Relaxed structures from a DFT study of interstitial W at the Frank partial of interstitial type in Si (Fd-3m)

They can include metastable forms and reference structures, such as a clean host or a free molecule. Learned potentials proposed many of the starting structures, and made any amorphous part.

The defect in the dipole's cell (Si624W, charge +1, net moment 1 μB), relaxed in r2SCAN:
625
Lattice="20.0514 -20.3168 -0.0005 20.2121 20.3168 -0.0013 0 0 15.3992" pbc="T T T"
Si 25.357 -12.397 0.02
Si 18.65 -9.758 0.019
Si 14.12 -9.159 0.004
Si 20.898 -9.012 0.038
Si 14.136 -6.768 0.043
Si 25.557 6.788 0.048
Si 18.797 9.021 0.037
Si 25.581 9.184 -0.001
Si 21.045 9.771 0.016
Si 14.334 12.398 0.021
Si 25.371 -10.054 0.057
Si 27.656 -9.529 0.1
Si 27.653 -7.149 0.115
Si 20.923 -6.661 0.076
Si 29.918 -6.577 0.131
Si 23.203 -5.979 0.095
Si 16.371 -5.897 0.066
Si 23.251 -3.604 0.135
Si 16.384 -3.518 0.116
Si 25.542 -2.91 0.137
Si 11.8 -2.811 0.12
Si 18.664 -2.739 0.126
Si 21.042 2.754 0.123
Si 23.326 3.527 0.123
Si 16.453 3.605 0.137
Si 23.327 5.909 0.062
Si 16.495 5.98 0.097
Si 9.776 6.558 0.13
Si 18.773 6.67 0.076
Si 12.041 7.139 0.117
Si 12.038 9.521 0.101
Si 14.321 10.054 0.058
Si 29.937 -4.185 0.178
Si 25.549 -0.505 0.206
Si 18.708 -0.368 0.189
Si 20.985 0.385 0.2
Si 14.166 2.894 0.165
Si 27.969 2.859 0.157
Si 9.757 4.162 0.176
Si 14.175 0.474 0.277
Si 11.914 -0.295 0.425
Si 27.919 0.343 0.409
Si 8.295 -1.338 1.474
Si 31.397 1.37 1.498
Si 6.007 -1.136 1.601
Si 33.682 1.154 1.621
Si 35.833 -1.944 1.748
Si 33.722 -1.109 1.675
Si 5.949 1.125 1.658
Si 3.838 1.954 1.744
Si 37.81 1.981 1.741
Si 22.08 18.349 1.735
Si 19.744 -19.148 1.757
Si 17.562 -15.994 1.842
Si 6.384 -4.764 1.842
Si 8.503 -3.633 1.841
Si 31.184 3.664 1.839
Si 33.306 4.792 1.841
Si 22.128 16.008 1.836
Si 19.932 19.158 1.755
Si 24.116 -16.063 1.872
Si 19.756 -15.203 1.858
Si 26.441 -13.255 1.944
Si 13.082 -13.199 1.87
Si 19.754 -12.872 1.9
Si 15.266 -12.226 1.89
Si 21.989 -12.146 1.92
Si 15.274 -9.869 1.927
Si 10.81 -9.568 1.892
Si 17.503 -9.016 1.947
Si 10.856 -7.19 1.888
Si 33.328 -4.734 1.899
Si 35.622 -4.246 1.872
Si 6.361 4.737 1.899
Si 28.843 7.222 1.888
Si 22.195 9.031 1.943
Si 28.888 9.6 1.891
Si 24.422 9.89 1.922
Si 17.704 12.154 1.919
Si 24.43 12.248 1.885
Si 19.938 12.883 1.897
Si 26.612 13.227 1.866
Si 13.25 13.257 1.945
Si 19.934 15.215 1.856
Si 28.74 -10.445 2.029
Si 22.01 -9.811 1.961
Si 24.286 -9.187 1.984
Si 31.001 -7.502 2.041
Si 24.308 -6.824 2.018
Si 17.521 -6.654 1.987
Si 26.587 -6.207 2.041
Si 12.979 -6.029 1.971
Si 19.785 -5.881 2.004
Si 12.968 -3.593 2.035
Si 19.82 -3.516 2.045
Si 15.229 -2.735 2.048
Si 24.486 2.755 2.043
Si 19.886 3.531 2.045
Si 26.733 3.625 2.031
Si 19.915 5.895 2.004
Si 26.724 6.058 1.971
Si 13.108 6.205 2.045
Si 22.176 6.668 1.984
Si 15.387 6.826 2.019
Si 8.693 7.492 2.04
Si 15.409 9.189 1.984
Si 17.683 9.819 1.959
Si 10.955 10.436 2.031
Si 26.623 -3.798 2.071
Si 28.901 -3.163 2.123
Si 22.111 -2.788 2.059
Si 22.165 -0.411 2.104
Si 17.571 0.423 2.121
Si 24.447 0.362 2.128
Si 17.598 2.799 2.063
Si 10.792 3.155 2.135
Si 13.071 3.799 2.081
Si 15.304 -0.341 2.175
Si 28.82 -0.724 2.442
Si 10.876 0.717 2.426
Si 8.824 -0.069 3.336
Si 30.862 0.085 3.352
Si 5.028 -1.926 3.548
Si 32.531 -1.585 3.598
Si 7.15 1.595 3.578
Si 34.657 1.945 3.566
Si 20.752 -18.344 3.688
Si 2.872 -1.159 3.653
Si 36.834 -1.142 3.672
Si 2.839 1.153 3.669
Si 36.808 1.171 3.658
Si 18.921 18.354 3.685
Si 20.83 -16.002 3.779
Si 23.047 -15.264 3.799
Si 16.465 -15.225 3.77
Si 23.078 -12.951 3.842
Si 16.431 -12.904 3.811
Si 18.644 -12.098 3.828
Si 11.956 -10.226 3.818
Si 9.707 -6.537 3.803
Si 5.179 -4.215 3.757
Si 9.727 -4.147 3.788
Si 32.246 -3.874 3.82
Si 7.444 3.879 3.82
Si 29.964 4.178 3.789
Si 34.507 4.235 3.758
Si 29.989 6.567 3.804
Si 32.124 7.727 3.798
Si 27.74 10.255 3.816
Si 21.049 12.112 3.825
Si 27.784 12.619 3.795
Si 23.261 12.921 3.807
Si 16.614 12.958 3.842
Si 23.224 15.243 3.767
Si 16.642 15.272 3.799
Si 18.857 16.011 3.777
Si 25.357 -12.396 3.87
Si 25.373 -10.052 3.907
Si 18.649 -9.758 3.868
Si 27.657 -9.524 3.949
Si 14.118 -9.161 3.854
Si 20.898 -9.01 3.888
Si 14.135 -6.769 3.892
Si 20.923 -6.659 3.926
Si 23.202 -5.973 3.945
Si 16.371 -5.897 3.916
Si 23.331 5.913 3.91
Si 16.495 5.98 3.947
Si 18.773 6.67 3.926
Si 25.561 6.796 3.89
Si 18.797 9.021 3.887
Si 25.579 9.187 3.851
Si 21.046 9.771 3.865
Si 14.321 10.054 3.907
Si 14.336 12.398 3.87
Si 27.653 -7.142 3.963
Si 29.916 -6.562 3.977
Si 29.936 -4.162 4.02
Si 23.247 -3.596 3.983
Si 16.385 -3.517 3.965
Si 25.532 -2.886 4.005
Si 11.8 -2.811 3.97
Si 18.665 -2.738 3.973
Si 18.724 -0.366 4.029
Si 21.005 0.379 4.022
Si 21.043 2.751 3.97
Si 27.895 2.841 3.968
Si 14.166 2.894 4.015
Si 23.32 3.532 3.959
Si 16.453 3.604 3.986
Si 9.758 4.162 4.026
Si 9.777 6.558 3.98
Si 12.041 7.138 3.967
Si 12.039 9.518 3.95
Si 25.527 -0.463 4.111
Si 14.176 0.473 4.127
Si 11.914 -0.296 4.275
Si 27.777 0.324 4.268
Si 8.295 -1.338 5.323
Si 31.389 1.361 5.335
Si 6.007 -1.136 5.45
Si 33.729 -1.111 5.528
Si 5.949 1.125 5.508
Si 33.675 1.151 5.466
Si 19.74 -19.148 5.611
Si 35.838 -1.946 5.599
Si 3.838 1.955 5.594
Si 37.804 1.98 5.597
Si 22.077 18.349 5.588
Si 19.928 19.158 5.609
Si 24.117 -16.063 5.721
Si 17.557 -15.994 5.69
Si 19.753 -15.204 5.707
Si 13.082 -13.202 5.719
Si 19.753 -12.872 5.749
Si 15.265 -12.228 5.74
Si 10.809 -9.569 5.742
Si 10.856 -7.19 5.738
Si 6.384 -4.765 5.691
Si 33.33 -4.734 5.747
Si 35.623 -4.246 5.721
Si 8.503 -3.633 5.69
Si 31.189 3.658 5.69
Si 6.361 4.737 5.748
Si 33.307 4.789 5.692
Si 28.838 7.221 5.737
Si 28.887 9.599 5.74
Si 24.429 12.25 5.736
Si 19.937 12.884 5.747
Si 26.612 13.226 5.716
Si 19.933 15.215 5.706
Si 22.127 16.007 5.687
Si 26.442 -13.255 5.794
Si 21.988 -12.146 5.77
Si 15.273 -9.871 5.776
Si 22.01 -9.81 5.81
Si 24.285 -9.185 5.833
Si 17.502 -9.017 5.796
Si 17.519 -6.655 5.837
Si 12.979 -6.029 5.82
Si 26.718 6.058 5.817
Si 22.178 6.67 5.832
Si 22.194 9.032 5.793
Si 15.409 9.19 5.834
Si 17.684 9.819 5.81
Si 24.42 9.894 5.772
Si 17.704 12.155 5.77
Si 13.251 13.257 5.794
Si 28.74 -10.444 5.877
Si 31.002 -7.501 5.883
Si 24.307 -6.822 5.866
Si 26.586 -6.204 5.89
Si 19.782 -5.882 5.854
Si 26.622 -3.796 5.922
Si 12.969 -3.593 5.884
Si 19.815 -3.519 5.894
Si 22.103 -2.788 5.91
Si 15.231 -2.735 5.897
Si 17.599 2.798 5.912
Si 24.47 2.751 5.892
Si 19.887 3.53 5.892
Si 26.723 3.622 5.88
Si 13.072 3.798 5.931
Si 19.917 5.894 5.852
Si 13.108 6.205 5.895
Si 15.387 6.826 5.869
Si 8.694 7.493 5.889
Si 10.955 10.437 5.876
Si 28.899 -3.153 5.977
Si 22.125 -0.411 5.962
Si 15.311 -0.34 6.021
Si 17.581 0.422 5.965
Si 24.385 0.355 6.008
Si 10.793 3.154 5.985
Si 28.817 -0.709 6.257
Si 10.876 0.717 6.275
Si 8.824 -0.069 7.185
Si 30.854 0.083 7.194
Si 5.029 -1.926 7.397
Si 32.523 -1.585 7.444
Si 7.151 1.595 7.427
Si 34.636 1.941 7.42
Si 20.752 -18.344 7.539
Si 2.873 -1.159 7.502
Si 36.824 -1.143 7.53
Si 2.839 1.153 7.519
Si 36.793 1.171 7.511
Si 18.914 18.355 7.541
Si 20.83 -16.002 7.627
Si 23.047 -15.264 7.648
Si 16.465 -15.226 7.621
Si 5.179 -4.215 7.607
Si 9.727 -4.147 7.638
Si 29.965 4.177 7.636
Si 34.507 4.233 7.609
Si 32.124 7.727 7.646
Si 27.784 12.619 7.645
Si 23.223 15.243 7.618
Si 18.855 16.012 7.627
Si 23.077 -12.951 7.691
Si 16.43 -12.905 7.661
Si 25.357 -12.396 7.719
Si 18.643 -12.099 7.678
Si 11.956 -10.226 7.667
Si 18.649 -9.758 7.718
Si 14.117 -9.161 7.704
Si 20.898 -9.011 7.737
Si 14.135 -6.769 7.742
Si 9.707 -6.537 7.653
Si 32.248 -3.875 7.669
Si 7.444 3.88 7.67
Si 29.989 6.567 7.65
Si 25.559 6.796 7.736
Si 18.798 9.021 7.737
Si 25.579 9.188 7.7
Si 21.046 9.771 7.716
Si 27.74 10.255 7.665
Si 21.049 12.112 7.676
Si 14.335 12.399 7.72
Si 23.261 12.922 7.658
Si 16.613 12.959 7.692
Si 16.64 15.273 7.651
Si 25.372 -10.053 7.755
Si 27.656 -9.526 7.798
Si 27.652 -7.144 7.81
Si 20.922 -6.66 7.775
Si 29.918 -6.573 7.821
Si 23.201 -5.974 7.794
Si 16.37 -5.897 7.765
Si 23.244 -3.597 7.832
Si 16.384 -3.518 7.815
Si 11.8 -2.811 7.819
Si 18.663 -2.738 7.823
Si 21.038 2.752 7.822
Si 27.89 2.845 7.816
Si 23.313 3.536 7.806
Si 16.455 3.604 7.836
Si 23.328 5.916 7.761
Si 16.495 5.98 7.796
Si 9.777 6.558 7.829
Si 18.774 6.67 7.774
Si 12.041 7.139 7.816
Si 12.038 9.52 7.799
Si 14.321 10.055 7.757
Si 29.94 -4.18 7.854
Si 25.529 -2.887 7.857
Si 18.715 -0.366 7.886
Si 20.991 0.38 7.883
Si 14.168 2.894 7.865
Si 9.758 4.162 7.875
Si 25.506 -0.465 7.967
Si 14.178 0.473 7.974
Si 11.915 -0.296 8.123
Si 27.751 0.329 8.076
Si 8.296 -1.338 9.172
Si 31.354 1.357 9.192
Si 6.008 -1.136 9.299
Si 33.647 1.152 9.323
Si 33.701 -1.109 9.387
Si 5.951 1.125 9.358
Si 3.84 1.955 9.443
Si 37.8 1.98 9.445
Si 22.078 18.349 9.437
Si 19.737 -19.148 9.459
Si 17.561 -15.995 9.539
Si 6.384 -4.764 9.541
Si 8.503 -3.633 9.54
Si 35.816 -1.941 9.456
Si 31.185 3.659 9.539
Si 33.306 4.792 9.541
Si 22.127 16.008 9.537
Si 19.929 19.158 9.459
Si 24.116 -16.063 9.57
Si 19.756 -15.204 9.556
Si 26.441 -13.255 9.643
Si 13.08 -13.2 9.568
Si 19.753 -12.873 9.598
Si 15.265 -12.227 9.589
Si 21.988 -12.146 9.619
Si 15.273 -9.87 9.626
Si 10.809 -9.569 9.591
Si 17.503 -9.016 9.646
Si 10.856 -7.19 9.587
Si 33.326 -4.733 9.599
Si 35.619 -4.245 9.572
Si 6.361 4.737 9.598
Si 28.841 7.219 9.585
Si 22.194 9.033 9.644
Si 28.887 9.598 9.589
Si 24.421 9.892 9.622
Si 17.703 12.154 9.62
Si 24.43 12.25 9.587
Si 19.937 12.883 9.598
Si 26.612 13.227 9.565
Si 13.249 13.257 9.645
Si 19.933 15.215 9.556
Si 28.74 -10.447 9.725
Si 22.01 -9.811 9.659
Si 24.285 -9.187 9.682
Si 31 -7.502 9.734
Si 24.306 -6.824 9.715
Si 17.52 -6.655 9.686
Si 26.587 -6.21 9.739
Si 12.978 -6.029 9.67
Si 19.783 -5.882 9.703
Si 12.968 -3.593 9.734
Si 19.816 -3.518 9.743
Si 15.229 -2.736 9.747
Si 24.472 2.752 9.732
Si 19.889 3.532 9.745
Si 26.716 3.625 9.73
Si 19.915 5.895 9.703
Si 26.719 6.059 9.662
Si 13.108 6.205 9.744
Si 22.176 6.671 9.682
Si 15.388 6.826 9.718
Si 8.694 7.491 9.738
Si 15.409 9.19 9.684
Si 17.684 9.819 9.659
Si 10.954 10.437 9.727
Si 26.619 -3.8 9.772
Si 28.909 -3.201 9.817
Si 22.106 -2.787 9.76
Si 22.136 -0.411 9.814
Si 17.57 0.423 9.815
Si 17.599 2.799 9.765
Si 10.793 3.155 9.834
Si 13.072 3.799 9.78
Si 15.303 -0.34 9.873
Si 24.403 0.363 9.884
Si 28.811 -0.756 10.007
Si 10.878 0.717 10.124
Si 8.825 -0.069 11.035
Si 30.813 0.101 11.072
Si 5.03 -1.926 11.247
Si 32.49 -1.58 11.308
Si 7.152 1.595 11.277
Si 34.632 1.943 11.266
Si 20.754 -18.343 11.385
Si 2.875 -1.159 11.351
Si 36.823 -1.143 11.377
Si 2.84 1.154 11.367
Si 36.79 1.17 11.359
Si 18.913 18.355 11.388
Si 20.829 -16.002 11.477
Si 23.047 -15.265 11.498
Si 16.47 -15.225 11.468
Si 23.077 -12.952 11.541
Si 16.432 -12.903 11.51
Si 18.645 -12.098 11.527
Si 11.956 -10.224 11.518
Si 9.708 -6.536 11.502
Si 5.18 -4.215 11.457
Si 9.727 -4.146 11.488
Si 32.243 -3.876 11.524
Si 7.444 3.88 11.52
Si 29.985 4.185 11.499
Si 34.514 4.236 11.453
Si 29.989 6.572 11.502
Si 32.126 7.729 11.497
Si 27.741 10.257 11.514
Si 21.049 12.112 11.526
Si 27.785 12.621 11.494
Si 23.261 12.922 11.508
Si 16.612 12.959 11.542
Si 23.224 15.243 11.467
Si 16.639 15.273 11.5
Si 18.855 16.012 11.477
Si 25.357 -12.398 11.569
Si 25.371 -10.055 11.605
Si 18.65 -9.757 11.567
Si 27.656 -9.532 11.647
Si 14.118 -9.16 11.554
Si 20.899 -9.01 11.587
Si 14.135 -6.769 11.592
Si 20.924 -6.659 11.624
Si 23.206 -5.974 11.644
Si 16.37 -5.898 11.615
Si 27.935 2.824 11.616
Si 23.333 3.532 11.648
Si 23.328 5.913 11.611
Si 16.495 5.98 11.647
Si 18.773 6.67 11.625
Si 25.556 6.795 11.579
Si 18.797 9.021 11.587
Si 25.581 9.189 11.551
Si 12.038 9.52 11.649
Si 21.045 9.771 11.566
Si 14.321 10.055 11.607
Si 14.334 12.399 11.571
Si 27.653 -7.152 11.658
Si 29.916 -6.574 11.674
Si 29.935 -4.179 11.726
Si 23.253 -3.595 11.678
Si 16.383 -3.518 11.665
Si 25.544 -2.89 11.719
Si 11.8 -2.81 11.669
Si 18.663 -2.74 11.672
Si 18.704 -0.368 11.733
Si 20.978 0.385 11.715
Si 21.046 2.755 11.675
Si 14.166 2.894 11.715
Si 16.453 3.605 11.686
Si 9.757 4.162 11.725
Si 9.777 6.558 11.679
Si 12.041 7.139 11.666
Si 25.524 -0.472 11.836
Si 14.176 0.474 11.826
Si 27.973 0.279 11.882
Si 11.914 -0.295 11.975
Si 8.297 -1.338 13.022
Si 6.009 -1.136 13.149
Si 31.37 1.371 13.057
Si 33.7 -1.109 13.234
Si 5.951 1.125 13.207
Si 33.662 1.154 13.178
Si 19.74 -19.147 13.305
Si 35.816 -1.942 13.302
Si 3.84 1.955 13.292
Si 37.805 1.981 13.289
Si 22.08 18.349 13.285
Si 19.932 19.158 13.305
Si 24.116 -16.063 13.42
Si 17.559 -15.994 13.39
Si 19.755 -15.204 13.407
Si 13.087 -13.194 13.418
Si 19.753 -12.873 13.448
Si 15.27 -12.224 13.439
Si 10.811 -9.564 13.441
Si 10.857 -7.187 13.437
Si 6.384 -4.765 13.391
Si 35.62 -4.245 13.422
Si 8.503 -3.633 13.39
Si 31.22 3.67 13.387
Si 6.361 4.737 13.448
Si 33.329 4.8 13.39
Si 28.845 7.23 13.435
Si 28.887 9.608 13.439
Si 24.43 12.249 13.436
Si 19.937 12.884 13.447
Si 26.613 13.226 13.416
Si 19.933 15.215 13.405
Si 22.127 16.008 13.386
Si 26.441 -13.255 13.493
Si 21.987 -12.148 13.469
Si 15.275 -9.868 13.475
Si 22.008 -9.813 13.509
Si 24.284 -9.191 13.532
Si 17.504 -9.016 13.496
Si 17.519 -6.655 13.536
Si 12.98 -6.027 13.52
Si 33.327 -4.734 13.45
Si 26.713 6.077 13.514
Si 22.178 6.668 13.533
Si 22.195 9.031 13.494
Si 15.408 9.19 13.534
Si 17.683 9.819 13.509
Si 24.421 9.892 13.473
Si 17.703 12.155 13.469
Si 13.248 13.256 13.495
Si 28.74 -10.446 13.577
Si 30.999 -7.502 13.587
Si 24.304 -6.83 13.566
Si 26.586 -6.229 13.586
Si 19.783 -5.886 13.553
Si 26.619 -3.831 13.619
Si 12.968 -3.592 13.584
Si 19.81 -3.522 13.594
Si 22.107 -2.811 13.61
Si 15.23 -2.735 13.597
Si 24.459 2.744 13.594
Si 17.599 2.8 13.614
Si 19.888 3.532 13.594
Si 26.765 3.639 13.57
Si 13.071 3.799 13.63
Si 19.916 5.895 13.553
Si 13.108 6.206 13.595
Si 15.387 6.826 13.569
Si 8.694 7.492 13.589
Si 10.954 10.437 13.577
Si 28.888 -3.199 13.693
Si 22.059 -0.437 13.661
Si 15.306 -0.34 13.724
Si 24.312 0.327 13.706
Si 17.574 0.424 13.669
W 26.728 1.098 13.741
Si 10.792 3.155 13.684
Si 28.86 -0.777 13.914
Si 10.876 0.718 13.975
Si 8.824 -0.069 14.885
Si 30.83 0.102 14.926
Si 5.03 -1.926 15.096
Si 7.15 1.595 15.127
Si 34.653 1.946 15.115
Si 20.754 -18.343 15.234
Si 32.502 -1.582 15.158
Si 2.874 -1.159 15.2
Si 36.83 -1.143 15.22
Si 2.84 1.154 15.216
Si 36.806 1.171 15.206
Si 18.918 18.354 15.234
Si 20.829 -16.001 15.327
Si 23.047 -15.265 15.348
Si 16.47 -15.224 15.322
Si 5.18 -4.215 15.306
Si 9.727 -4.146 15.338
Si 29.991 4.2 15.314
Si 34.515 4.236 15.311
Si 32.13 7.734 15.345
Si 27.784 12.62 15.345
Si 23.224 15.243 15.316
Si 16.641 15.273 15.349
Si 18.856 16.011 15.326
Si 23.077 -12.952 15.391
Si 16.432 -12.903 15.361
Si 18.645 -12.098 15.378
Si 11.958 -10.221 15.367
Si 9.708 -6.536 15.353
Si 32.243 -3.876 15.371
Si 7.444 3.88 15.37
Si 29.995 6.582 15.351
Si 27.74 10.256 15.367
Si 21.05 12.112 15.375
Si 23.261 12.922 15.357
Si 16.612 12.959 15.391
